Relaxed surfaces of PdNiTc8 (Amm2)

Miller indices refer to the conventional cell with roughly a = 4.4 Å, b = 13.6 Å, c = 4.7 Å. A slab's termination, or an adsorbate's site, needn't be the most stable one. Unless it was free, the lattice is the bulk crystal's, which may come from another functional.

A (010) slab with Pd4Tc8 beyond the crystal's formula (NiPd5Tc16), relaxed in r2SCAN:
22
Lattice="4.3166 0 0 0 4.7208 0 0 0 28.0434" pbc="T T F"
Pd 0 0.08 7.191
Pd 2.158 3.068 7.187
Tc 2.158 0.798 8.669
Tc 0 2.354 8.66
Tc 0 0.052 9.897
Tc 2.158 3.099 9.895
Tc 2.158 0.762 11.332
Tc 0 2.382 11.292
Tc 2.158 3.187 12.661
Tc 0 4.674 12.668
Ni 2.158 0.766 14.022
Pd 0 2.272 14.022
Tc 2.158 3.187 15.382
Tc 0 4.674 15.375
Tc 2.158 0.762 16.711
Tc 0 2.382 16.752
Tc 0 0.052 18.147
Tc 2.158 3.099 18.149
Tc 2.158 0.798 19.374
Tc 0 2.354 19.384
Pd 0 0.08 20.853
Pd 2.158 3.068 20.856

A (010) slab with Pd4Tc4 beyond the crystal's formula (NiPd5Tc12), relaxed in r2SCAN:
18
Lattice="4.3166 0 0 0 4.7208 0 0 0 25.312" pbc="T T F"
Pd 0 0.088 7.202
Pd 2.158 3.1 7.225
Tc 2.158 0.826 8.666
Tc 0 2.347 8.672
Tc 0 0.063 9.909
Tc 2.158 3.094 9.951
Tc 2.158 0.823 11.28
Tc 0 2.339 11.291
Ni 2.158 3.128 12.656
Pd 0 4.654 12.656
Tc 2.158 0.823 14.032
Tc 0 2.339 14.021
Tc 0 0.063 15.403
Tc 2.158 3.094 15.361
Tc 2.158 0.826 16.646
Tc 0 2.347 16.64
Pd 0 0.088 18.11
Pd 2.158 3.1 18.087

A (010) slab with Pd4 beyond the crystal's formula (Ni4Pd8Tc32), relaxed in r2SCAN:
44
Lattice="4.7208 0 0 0 8.6333 0 0 0 28.0434" pbc="T T F"
Pd 0.02 0.043 7.189
Pd 0.02 4.273 7.189
Pd 3.066 6.475 7.183
Ni 3.196 2.158 7.462
Tc 2.353 0.028 8.64
Tc 0.832 2.158 8.65
Tc 2.353 4.289 8.64
Tc 0.785 6.475 8.652
Tc 0.052 0 9.9
Tc 3.105 2.158 9.943
Tc 0.052 4.317 9.9
Tc 3.087 6.475 9.883
Tc 0.763 2.158 11.339
Tc 2.381 4.326 11.29
Tc 0.753 6.475 11.32
Tc 2.381 8.624 11.29
Tc 4.67 0 12.666
Tc 3.186 2.158 12.671
Tc 4.67 4.316 12.666
Tc 3.188 6.475 12.658
Ni 0.77 2.158 14.022
Pd 2.268 4.322 14.022
Ni 0.763 6.475 14.022
Pd 2.268 8.628 14.022
Tc 4.67 0 15.378
Tc 3.186 2.158 15.372
Tc 4.67 4.316 15.378
Tc 3.188 6.475 15.385
Tc 0.763 2.158 16.704
Tc 0.753 6.475 16.723
Tc 2.381 4.326 16.753
Tc 2.381 8.624 16.753
Tc 0.052 0 18.143
Tc 3.105 2.158 18.1
Tc 0.052 4.317 18.143
Tc 3.087 6.475 18.16
Tc 2.353 0.028 19.403
Tc 0.832 2.158 19.393
Tc 2.353 4.289 19.403
Tc 0.785 6.475 19.391
Ni 3.196 2.158 20.582
Pd 0.02 0.043 20.855
Pd 0.02 4.273 20.855
Pd 3.066 6.475 20.861
